Relaxed crystal structures

Cu13Ag7 (P1), relaxed in r2SCAN:
{"group": "P1", "cell": {"a": 5.439, "b": 5.795, "c": 9.374, "alpha": 95.34, "beta": 106.25, "gamma": 103.49}, "sites": [["Cu", "1a", 0, 0, 0], ["Cu", "1a", 0.0093, 0.0265, 0.5324], ["Cu", "1a", 0.0989, 0.6164, 0.9118], ["Cu", "1a", 0.1978, 0.2219, 0.8156], ["Cu", "1a", 0.2995, 0.8085, 0.1924], ["Cu", "1a", 0.5092, 0.0105, 0.0085], ["Cu", "1a", 0.5538, 0.0238, 0.5338], ["Cu", "1a", 0.6231, 0.6101, 0.9121], ["Cu", "1a", 0.6376, 0.643, 0.4305], ["Cu", "1a", 0.7354, 0.2205, 0.8252], ["Cu", "1a", 0.8242, 0.8229, 0.722], ["Cu", "1a", 0.9026, 0.3982, 0.0994], ["Cu", "1a", 0.9207, 0.4232, 0.6265], ["Ag", "1a", 0.1379, 0.6449, 0.4163], ["Ag", "1a", 0.2189, 0.2021, 0.322], ["Ag", "1a", 0.3229, 0.8326, 0.7252], ["Ag", "1a", 0.3921, 0.4011, 0.1012], ["Ag", "1a", 0.429, 0.4104, 0.6254], ["Ag", "1a", 0.72, 0.2242, 0.3229], ["Ag", "1a", 0.7992, 0.804, 0.2025]]}

LiCu4 (I4/m), relaxed in r2SCAN:
{"group": "I4/m", "cell": {"a": 5.647, "c": 3.624}, "sites": [["Li", "2a", 0, 0, 0], ["Cu", "8h", 0.1979, 0.4022, 0]]}

Cu27Ag13 (P1), relaxed in r2SCAN:
{"group": "P1", "cell": {"a": 6.01, "b": 8.424, "c": 11.525, "alpha": 73.63, "beta": 84.18, "gamma": 73.61}, "sites": [["Cu", "1a", 0, 0, 0], ["Cu", "1a", 0.0041, 0.7373, 0.9342], ["Cu", "1a", 0.0208, 0.4615, 0.8648], ["Cu", "1a", 0.0535, 0.1901, 0.7864], ["Cu", "1a", 0.0694, 0.9189, 0.7314], ["Cu", "1a", 0.1128, 0.3689, 0.5764], ["Cu", "1a", 0.1649, 0.8267, 0.4163], ["Cu", "1a", 0.2618, 0.9827, 0.1861], ["Cu", "1a", 0.2871, 0.7152, 0.1107], ["Cu", "1a", 0.3121, 0.1612, 0.9525], ["Cu", "1a", 0.3498, 0.8831, 0.8848], ["Cu", "1a", 0.373, 0.6138, 0.8203], ["Cu", "1a", 0.3875, 0.3419, 0.7398], ["Cu", "1a", 0.4165, 0.0764, 0.6786], ["Cu", "1a", 0.4773, 0.5144, 0.5243], ["Cu", "1a", 0.5001, 0.2508, 0.4556], ["Cu", "1a", 0.5374, 0.6868, 0.2969], ["Cu", "1a", 0.5704, 0.4138, 0.2235], ["Cu", "1a", 0.5848, 0.1416, 0.1395], ["Cu", "1a", 0.6497, 0.5887, 0.9854], ["Cu", "1a", 0.7013, 0.0341, 0.8307], ["Cu", "1a", 0.7214, 0.7584, 0.7807], ["Cu", "1a", 0.7442, 0.4894, 0.6933], ["Cu", "1a", 0.758, 0.2313, 0.6276], ["Cu", "1a", 0.8128, 0.655, 0.4707], ["Cu", "1a", 0.821, 0.396, 0.4017], ["Cu", "1a", 0.8532, 0.1307, 0.3233], ["Ag", "1a", 0.0874, 0.64, 0.6456], ["Ag", "1a", 0.1403, 0.1028, 0.5056], ["Ag", "1a", 0.197, 0.5426, 0.3532], ["Ag", "1a", 0.2198, 0.2617, 0.2722], ["Ag", "1a", 0.3018, 0.4406, 0.0381], ["Ag", "1a", 0.4467, 0.7876, 0.6044], ["Ag", "1a", 0.5253, 0.9601, 0.3677], ["Ag", "1a", 0.6197, 0.8758, 0.0532], ["Ag", "1a", 0.6748, 0.3009, 0.907], ["Ag", "1a", 0.7894, 0.9521, 0.5533], ["Ag", "1a", 0.9066, 0.5679, 0.1672], ["Ag", "1a", 0.9095, 0.8576, 0.2348], ["Ag", "1a", 0.942, 0.2706, 0.0914]]}

Cu (Im-3m), relaxed in r2SCAN:
{"group": "Im-3m", "cell": {"a": 2.842}, "sites": [["Cu", "2a", 0, 0, 0]]}
